Relaxed surfaces of CuTeRb (Cmcm)

Miller indices refer to the conventional cell with roughly a = 7.4 Å, b = 8.7 Å, c = 6.8 Å. A slab's termination, or an adsorbate's site, needn't be the most stable one. Unless it was free, the lattice is the bulk crystal's, which may come from another functional.

A (110) slab (6 Cu, 6 Rb and 6 Te atoms), relaxed in r2SCAN with the first 6 atoms held:
18
Lattice="5.6437 0 0 0 6.9936 0 0 0 31.0378" pbc="T T F"
Rb 1.457 1.748 13.526
Te 0.417 5.245 14.416
Cu 4.772 0 15.519
Cu 4.772 3.497 15.519
Te 3.484 1.748 16.622
Rb 2.444 5.245 17.512
Rb 2.419 1.748 8.171
Te 1.112 5.245 8.61
Cu 5.56 3.553 9.875
Cu 5.56 6.937 9.875
Te 4.442 1.748 11.09
Rb 3.211 5.245 11.83
Rb 0.69 1.748 19.208
Te 5.103 5.245 19.948
Cu 3.985 0.056 21.163
Cu 3.985 3.44 21.163
Te 2.79 1.748 22.428
Rb 1.482 5.245 22.867

A (101) slab (10 Cu, 10 Rb and 10 Te atoms), relaxed in r2SCAN with the first 8 atoms held:
30
Lattice="8.5754 0 0 0 10.138 0 0 0 28.5577" pbc="T T F"
Cu 0 4.824 13.013
Cu 4.288 9.893 13.013
Rb 1.223 0.962 14.279
Te 5.984 0.962 14.279
Rb 3.065 6.031 14.279
Te 6.879 6.031 14.279
Cu 4.288 2.168 15.545
Cu 0 7.237 15.545
Te 6.828 1.306 9.023
Te 5.964 6.633 9.069
Cu 6.271 9.062 9.078
Rb 3.096 1.012 9.216
Rb 1.121 6.251 9.303
Cu 8.508 2.229 10.519
Cu 4.42 7.889 10.471
Rb 5.553 3.746 11.576
Te 1.629 3.554 11.694
Te 2.534 8.693 11.806
Rb 7.469 8.77 12
Rb 7.469 3.291 16.557
Te 2.534 3.368 16.751
Te 1.629 8.508 16.864
Rb 5.553 8.315 16.982
Cu 8.508 9.832 18.039
Cu 4.42 4.172 18.087
Rb 3.096 0.912 19.342
Rb 1.121 5.81 19.255
Te 6.828 0.617 19.534
Cu 6.271 2.999 19.48
Te 5.964 5.428 19.489
